Relaxed structures from a DFT study of HF adsorbed on β-Si3N4(0001) with 6.0 Cl and 6.0 NH per nm²

They can include metastable forms and reference structures, such as a clean host or a free molecule. Learned potentials proposed many of the starting structures, and made any amorphous part.

A slab (Cl9FH28N60Si45), relaxed in r2SCAN+rVV10 with the first 60 atoms held:
143
Lattice="13.1581 0 0 -6.5791 11.3953 0 0 0 26" pbc="T T F"
H 10.907 0.976 5
H 6.859 1.361 5
H 1.971 1.461 5
H 4.328 4.775 5
H 0.28 5.159 5
H 8.55 5.26 5
H -2.251 8.573 5
H 6.859 8.957 5
H 1.971 9.058 5
H 4.546 1.866 5.36
H -0.657 2.727 5.36
H 9.268 3.005 5.359
H -2.033 5.664 5.36
H 5.922 6.525 5.36
H 2.689 6.803 5.359
H 4.546 9.463 5.36
H -0.657 10.323 5.36
H -3.89 10.602 5.359
N 8.772 0 6.197
Si 10.487 0.212 6.197
Si 7.731 1.379 6.197
Si 1.52 2.207 6.197
N -0.203 2.392 6.197
N 4.609 2.426 6.197
N 8.752 2.779 6.197
N 2.193 3.798 6.197
Si 3.908 4.011 6.197
Si 1.152 5.177 6.197
Si 8.099 6.006 6.197
N -1.97 6.225 6.197
N 6.376 6.191 6.197
N 2.173 6.577 6.197
N -4.386 7.597 6.197
Si -2.672 7.809 6.197
Si 7.731 8.975 6.197
Si 1.52 9.804 6.197
N -0.203 9.989 6.197
N 4.609 10.023 6.197
N -4.406 10.375 6.197
N 4.386 0 7.649
N 10.985 1.02 7.649
N 1.97 1.372 7.649
N 6.782 1.406 7.649
Si 5.059 1.591 7.649
Si -1.152 2.42 7.649
Si 9.251 3.586 7.649
N -2.193 3.799 7.649
N 4.406 4.818 7.649
N 0.203 5.205 7.649
N 8.549 5.171 7.649
Si -1.52 5.389 7.649
Si 5.427 6.218 7.649
Si 2.672 7.384 7.649
N 4.386 7.597 7.649
N -2.173 8.617 7.649
N 1.97 8.969 7.649
N 6.782 9.003 7.649
Si 5.059 9.188 7.649
Si -1.152 10.017 7.649
Si -3.908 11.183 7.649
N 8.772 0 9.104
Si 10.488 0.206 9.098
Si 7.736 1.384 9.099
Si 1.512 2.208 9.099
N -0.214 2.39 9.097
N 4.618 2.418 9.099
N 8.754 2.79 9.097
N 2.193 3.798 9.106
Si 3.909 4.003 9.096
Si 1.156 5.182 9.098
Si 8.092 6.008 9.099
N -1.961 6.218 9.097
N 6.364 6.186 9.097
N 2.177 6.587 9.098
N -4.386 7.597 9.105
Si -2.67 7.803 9.099
Si 7.736 8.981 9.098
Si 1.512 9.806 9.099
N -0.215 9.985 9.098
N 4.617 10.016 9.098
N -4.404 10.387 9.098
N 10.968 1.026 10.549
N 4.386 0.001 10.649
N 1.982 1.384 10.551
N 6.787 1.391 10.551
Si 5.072 1.586 10.559
Si -1.162 2.415 10.556
Si 9.248 3.596 10.557
N -2.195 3.8 10.644
N 4.39 4.823 10.55
N 0.206 5.187 10.55
N 8.558 5.181 10.551
Si -1.511 5.386 10.557
Si 5.42 6.213 10.557
Si 2.67 7.395 10.557
N 4.387 7.597 10.648
N -2.19 8.623 10.551
N 1.983 8.98 10.551
N 6.786 8.986 10.551
Si 5.07 9.186 10.557
Si -1.16 10.01 10.559
Si -3.91 11.194 10.558
N -0.146 2.397 11.92
N 4.579 2.479 11.927
N 8.724 2.724 11.921
N 6.436 6.19 11.924
N -2.002 6.278 11.922
N 2.145 6.519 11.921
N -0.141 9.989 11.923
N 4.58 10.079 11.921
N -4.436 10.322 11.923
Si 10.465 0.222 11.992
Si 7.735 1.356 11.997
Si 1.531 2.217 11.996
Si 3.878 4.011 11.979
Si 1.153 5.154 11.993
Si 8.116 6.02 11.994
Si -2.693 7.818 11.995
Si 7.736 8.954 11.993
Si 1.538 9.821 11.993
N 8.773 0 12.057
N 2.191 3.796 12.063
N -4.387 7.597 12.059
H 4.563 1.943 12.787
H -0.606 2.648 12.786
H 9.178 2.99 12.785
H -2.003 5.75 12.785
H 5.994 6.514 12.775
H 2.566 6.815 12.793
H 4.582 9.553 12.786
H -0.596 10.26 12.786
H -3.98 10.587 12.787
Cl 10.966 1.099 13.796
Cl 2.038 1.349 13.794
Cl 6.724 1.355 13.791
Cl 4.387 4.912 13.799
Cl 8.627 5.147 13.796
Cl 0.147 5.154 13.798
Cl -2.193 8.696 13.796
Cl 2.051 8.946 13.796
Cl 6.721 8.945 13.795
H 4.381 3.185 15.269
F 4.442 2.398 15.759

A slab (Cl9FH28N60Si45), relaxed in r2SCAN+rVV10 with the first 60 atoms held:
143
Lattice="13.1581 0 0 -6.5791 11.3953 0 0 0 26" pbc="T T F"
H 10.907 0.976 5
H 6.859 1.361 5
H 1.971 1.461 5
H 4.328 4.775 5
H 0.28 5.159 5
H 8.55 5.26 5
H -2.251 8.573 5
H 6.859 8.957 5
H 1.971 9.058 5
H 4.546 1.866 5.36
H -0.657 2.727 5.36
H 9.268 3.005 5.359
H -2.033 5.664 5.36
H 5.922 6.525 5.36
H 2.689 6.803 5.359
H 4.546 9.463 5.36
H -0.657 10.323 5.36
H -3.89 10.602 5.359
N 8.772 0 6.197
Si 10.487 0.212 6.197
Si 7.731 1.379 6.197
Si 1.52 2.207 6.197
N -0.203 2.392 6.197
N 4.609 2.426 6.197
N 8.752 2.779 6.197
N 2.193 3.798 6.197
Si 3.908 4.011 6.197
Si 1.152 5.177 6.197
Si 8.099 6.006 6.197
N -1.97 6.225 6.197
N 6.376 6.191 6.197
N 2.173 6.577 6.197
N -4.386 7.597 6.197
Si -2.672 7.809 6.197
Si 7.731 8.975 6.197
Si 1.52 9.804 6.197
N -0.203 9.989 6.197
N 4.609 10.023 6.197
N -4.406 10.375 6.197
N 4.386 0 7.649
N 10.985 1.02 7.649
N 1.97 1.372 7.649
N 6.782 1.406 7.649
Si 5.059 1.591 7.649
Si -1.152 2.42 7.649
Si 9.251 3.586 7.649
N -2.193 3.799 7.649
N 4.406 4.818 7.649
N 0.203 5.205 7.649
N 8.549 5.171 7.649
Si -1.52 5.389 7.649
Si 5.427 6.218 7.649
Si 2.672 7.384 7.649
N 4.386 7.597 7.649
N -2.173 8.617 7.649
N 1.97 8.969 7.649
N 6.782 9.003 7.649
Si 5.059 9.188 7.649
Si -1.152 10.017 7.649
Si -3.908 11.183 7.649
N 8.772 0 9.107
Si 10.488 0.205 9.097
Si 7.736 1.385 9.099
Si 1.512 2.209 9.099
N -0.216 2.387 9.098
N 4.618 2.418 9.098
N 8.757 2.789 9.1
N 2.192 3.798 9.104
Si 3.909 4.003 9.098
Si 1.156 5.183 9.099
Si 8.092 6.007 9.099
N -1.961 6.217 9.098
N 6.365 6.186 9.096
N 2.174 6.589 9.097
N -4.386 7.597 9.104
Si -2.669 7.802 9.099
Si 7.737 8.98 9.098
Si 1.511 9.806 9.098
N -0.215 9.987 9.098
N 4.617 10.017 9.096
N -4.404 10.387 9.098
N 4.389 4.822 10.55
N 6.786 8.987 10.548
N 4.385 0.001 10.648
N 10.97 1.025 10.552
N 1.977 1.383 10.553
N 6.787 1.389 10.553
Si 5.07 1.587 10.558
Si -1.159 2.416 10.558
Si 9.251 3.599 10.558
N -2.191 3.801 10.646
N 0.208 5.191 10.552
N 8.559 5.182 10.552
Si -1.508 5.389 10.56
Si 5.417 6.21 10.554
Si 2.669 7.396 10.555
N 4.385 7.595 10.638
N -2.189 8.621 10.552
N 1.981 8.982 10.551
Si 5.07 9.179 10.55
Si -1.162 10.01 10.558
Si -3.912 11.194 10.558
N -0.147 2.394 11.928
N 4.578 2.48 11.923
N 8.734 2.721 11.925
N 6.433 6.197 11.918
N -2.004 6.277 11.926
N 2.148 6.525 11.921
N -0.142 9.994 11.923
N 4.571 10.066 11.914
N -4.44 10.323 11.922
Si 10.462 0.207 11.98
Si 7.737 1.36 11.995
Si 1.535 2.224 11.995
Si 3.885 4.018 11.993
Si 1.157 5.159 11.997
Si 8.111 6.024 11.994
Si -2.695 7.816 11.995
Si 7.733 8.953 11.992
Si 1.535 9.818 11.995
N 8.773 0.001 12.067
N 2.192 3.799 12.058
N -4.388 7.599 12.057
H 4.569 1.95 12.785
H -0.586 2.732 12.775
H 9.119 3.052 12.801
H -2.005 5.749 12.791
H 5.974 6.449 12.784
H 2.605 6.789 12.784
H 4.572 9.539 12.778
H -0.602 10.247 12.788
H -3.982 10.585 12.786
Cl 11.029 0.997 13.826
Cl 2.049 1.35 13.797
Cl 6.732 1.365 13.801
Cl 4.388 4.897 13.795
Cl 0.148 5.152 13.792
Cl 8.608 5.157 13.795
Cl -2.195 8.7 13.795
Cl 2.044 8.945 13.798
Cl 6.718 8.95 13.793
H 10.764 2.856 15.079
F 10.866 3.723 15.394

A slab (Cl9FH28N60Si45), relaxed in r2SCAN+rVV10 with the first 60 atoms held:
143
Lattice="13.1581 0 0 -6.5791 11.3953 0 0 0 26" pbc="T T F"
H 10.907 0.976 5
H 6.859 1.361 5
H 1.971 1.461 5
H 4.328 4.775 5
H 0.28 5.159 5
H 8.55 5.26 5
H -2.251 8.573 5
H 6.859 8.957 5
H 1.971 9.058 5
H 4.546 1.866 5.36
H -0.657 2.727 5.36
H 9.268 3.005 5.359
H -2.033 5.664 5.36
H 5.922 6.525 5.36
H 2.689 6.803 5.359
H 4.546 9.463 5.36
H -0.657 10.323 5.36
H -3.89 10.602 5.359
N 8.772 0 6.197
Si 10.487 0.212 6.197
Si 7.731 1.379 6.197
Si 1.52 2.207 6.197
N -0.203 2.392 6.197
N 4.609 2.426 6.197
N 8.752 2.779 6.197
N 2.193 3.798 6.197
Si 3.908 4.011 6.197
Si 1.152 5.177 6.197
Si 8.099 6.006 6.197
N -1.97 6.225 6.197
N 6.376 6.191 6.197
N 2.173 6.577 6.197
N -4.386 7.597 6.197
Si -2.672 7.809 6.197
Si 7.731 8.975 6.197
Si 1.52 9.804 6.197
N -0.203 9.989 6.197
N 4.609 10.023 6.197
N -4.406 10.375 6.197
N 4.386 0 7.649
N 10.985 1.02 7.649
N 1.97 1.372 7.649
N 6.782 1.406 7.649
Si 5.059 1.591 7.649
Si -1.152 2.42 7.649
Si 9.251 3.586 7.649
N -2.193 3.799 7.649
N 4.406 4.818 7.649
N 0.203 5.205 7.649
N 8.549 5.171 7.649
Si -1.52 5.389 7.649
Si 5.427 6.218 7.649
Si 2.672 7.384 7.649
N 4.386 7.597 7.649
N -2.173 8.617 7.649
N 1.97 8.969 7.649
N 6.782 9.003 7.649
Si 5.059 9.188 7.649
Si -1.152 10.017 7.649
Si -3.908 11.183 7.649
N 8.772 0 9.105
Si 10.489 0.206 9.099
Si 7.735 1.384 9.099
Si 1.513 2.209 9.099
N -0.214 2.388 9.097
N 4.618 2.418 9.098
N 8.754 2.789 9.097
N 2.193 3.798 9.104
Si 3.91 4.004 9.099
Si 1.157 5.182 9.098
Si 8.092 6.008 9.098
N -1.962 6.217 9.097
N 6.365 6.189 9.098
N 2.176 6.588 9.097
N -4.386 7.598 9.106
Si -2.669 7.802 9.099
Si 7.737 8.981 9.096
Si 1.512 9.806 9.098
N -0.215 9.986 9.098
N 4.619 10.016 9.097
N -4.404 10.387 9.099
N 0.206 5.188 10.549
N 4.385 0 10.649
N 10.971 1.023 10.551
N 1.981 1.384 10.551
N 6.786 1.389 10.551
Si 5.069 1.588 10.559
Si -1.159 2.413 10.557
Si 9.249 3.596 10.557
N 10.964 3.796 10.644
N 4.39 4.824 10.551
N 8.563 5.182 10.55
Si -1.51 5.383 10.556
Si 5.419 6.212 10.557
Si 2.668 7.395 10.557
N 4.385 7.598 10.648
N -2.189 8.621 10.551
N 1.983 8.981 10.55
N 6.786 8.988 10.55
Si 5.067 9.184 10.557
Si -1.161 10.01 10.558
Si -3.91 11.196 10.559
N -0.142 2.395 11.921
N 4.578 2.481 11.923
N 8.722 2.724 11.922
N 6.44 6.195 11.921
N -2.003 6.273 11.92
N 2.14 6.524 11.921
N -0.142 9.989 11.923
N 4.579 10.075 11.924
N -4.436 10.323 11.927
Si 10.465 0.221 11.994
Si 7.734 1.356 11.995
Si 1.537 2.223 11.997
Si 3.884 4.019 11.993
Si 1.154 5.154 11.992
Si 8.118 6.019 11.993
Si -2.686 7.815 11.996
Si 7.745 8.95 11.98
Si 1.536 9.82 11.993
N 8.773 -0.001 12.059
N 2.192 3.8 12.056
N -4.383 7.596 12.063
H 4.571 1.952 12.786
H -0.6 2.655 12.786
H 9.18 2.987 12.785
H -1.991 5.749 12.786
H 5.973 6.411 12.793
H 2.594 6.789 12.786
H 4.52 9.531 12.775
H -0.599 10.253 12.787
H -3.964 10.578 12.787
Cl 10.967 1.099 13.796
Cl 2.045 1.349 13.791
Cl 6.723 1.35 13.795
Cl 4.385 4.901 13.795
Cl 0.144 5.15 13.796
Cl 8.621 5.147 13.797
Cl -2.188 8.688 13.794
Cl 2.051 8.945 13.795
Cl 6.712 8.942 13.799
H -4.948 9.817 15.278
F -4.296 10.265 15.765

A slab (Cl9FH28N60Si45), relaxed in r2SCAN+rVV10 with the first 60 atoms held:
143
Lattice="13.1581 0 0 -6.5791 11.3953 0 0 0 26" pbc="T T F"
H 10.907 0.976 5
H 6.859 1.361 5
H 1.971 1.461 5
H 4.328 4.775 5
H 0.28 5.159 5
H 8.55 5.26 5
H -2.251 8.573 5
H 6.859 8.957 5
H 1.971 9.058 5
H 4.546 1.866 5.36
H -0.657 2.727 5.36
H 9.268 3.005 5.359
H -2.033 5.664 5.36
H 5.922 6.525 5.36
H 2.689 6.803 5.359
H 4.546 9.463 5.36
H -0.657 10.323 5.36
H -3.89 10.602 5.359
N 8.772 0 6.197
Si 10.487 0.212 6.197
Si 7.731 1.379 6.197
Si 1.52 2.207 6.197
N -0.203 2.392 6.197
N 4.609 2.426 6.197
N 8.752 2.779 6.197
N 2.193 3.798 6.197
Si 3.908 4.011 6.197
Si 1.152 5.177 6.197
Si 8.099 6.006 6.197
N -1.97 6.225 6.197
N 6.376 6.191 6.197
N 2.173 6.577 6.197
N -4.386 7.597 6.197
Si -2.672 7.809 6.197
Si 7.731 8.975 6.197
Si 1.52 9.804 6.197
N -0.203 9.989 6.197
N 4.609 10.023 6.197
N -4.406 10.375 6.197
N 4.386 0 7.649
N 10.985 1.02 7.649
N 1.97 1.372 7.649
N 6.782 1.406 7.649
Si 5.059 1.591 7.649
Si -1.152 2.42 7.649
Si 9.251 3.586 7.649
N -2.193 3.799 7.649
N 4.406 4.818 7.649
N 0.203 5.205 7.649
N 8.549 5.171 7.649
Si -1.52 5.389 7.649
Si 5.427 6.218 7.649
Si 2.672 7.384 7.649
N 4.386 7.597 7.649
N -2.173 8.617 7.649
N 1.97 8.969 7.649
N 6.782 9.003 7.649
Si 5.059 9.188 7.649
Si -1.152 10.017 7.649
Si -3.908 11.183 7.649
N 8.772 -0.001 9.105
Si 10.489 0.205 9.099
Si 7.736 1.384 9.098
Si 1.51 2.208 9.099
N -0.216 2.388 9.099
N 4.615 2.417 9.096
N 8.755 2.79 9.098
N 2.189 3.797 9.106
Si 3.906 4 9.086
Si 1.156 5.184 9.1
Si 8.091 6.008 9.1
N -1.959 6.217 9.099
N 6.365 6.189 9.1
N 2.175 6.589 9.1
N -4.386 7.597 9.104
Si -2.669 7.802 9.098
Si 7.735 8.98 9.099
Si 1.512 9.805 9.1
N -0.216 9.985 9.099
N 4.617 10.015 9.098
N -4.406 10.389 9.098
N 6.786 1.391 10.549
N 4.382 4.826 10.523
N 4.384 0.004 10.648
N 10.969 1.025 10.552
N 1.983 1.388 10.554
Si 5.07 1.589 10.557
Si -1.162 2.414 10.559
Si 9.246 3.599 10.559
N -2.194 3.8 10.649
N 0.211 5.191 10.558
N 8.553 5.182 10.555
Si -1.508 5.387 10.561
Si 5.416 6.208 10.558
Si 2.672 7.396 10.56
N 4.388 7.597 10.646
N -2.195 8.623 10.551
N 1.98 8.979 10.553
N 6.785 8.984 10.551
Si 5.069 9.184 10.558
Si -1.164 10.011 10.558
Si -3.91 11.195 10.557
N -0.141 2.399 11.924
N 4.585 2.491 11.919
N 8.72 2.726 11.923
N 6.415 6.16 11.942
N -2.004 6.28 11.923
N 2.163 6.517 11.93
N -0.146 9.992 11.921
N 4.575 10.075 11.923
N -4.435 10.32 11.92
Si 10.463 0.219 11.994
Si 7.734 1.357 11.992
Si 1.537 2.226 11.997
Si 3.885 4.024 11.954
Si 1.162 5.159 12.002
Si 8.1 6.016 12.001
Si -2.705 7.816 11.991
Si 7.731 8.956 11.996
Si 1.532 9.82 11.995
N 8.77 0.001 12.058
N 2.201 3.801 12.088
N 8.76 7.592 12.057
H 4.547 1.955 12.777
H -0.6 2.662 12.787
H 9.179 2.987 12.787
H -2.013 5.751 12.786
H 5.954 6.429 12.803
H 2.601 6.806 12.797
H 4.571 9.544 12.786
H -0.605 10.245 12.787
H -3.979 10.583 12.784
F 4.357 4.828 13.254
Cl 10.966 1.1 13.795
Cl 2.048 1.342 13.798
Cl 6.719 1.35 13.795
Cl 8.624 5.148 13.803
Cl 0.146 5.165 13.802
Cl -2.205 8.697 13.794
Cl 2.032 8.95 13.796
Cl 6.726 8.956 13.794
H 4.311 5.693 15.089
Cl 4.323 6.82 15.702
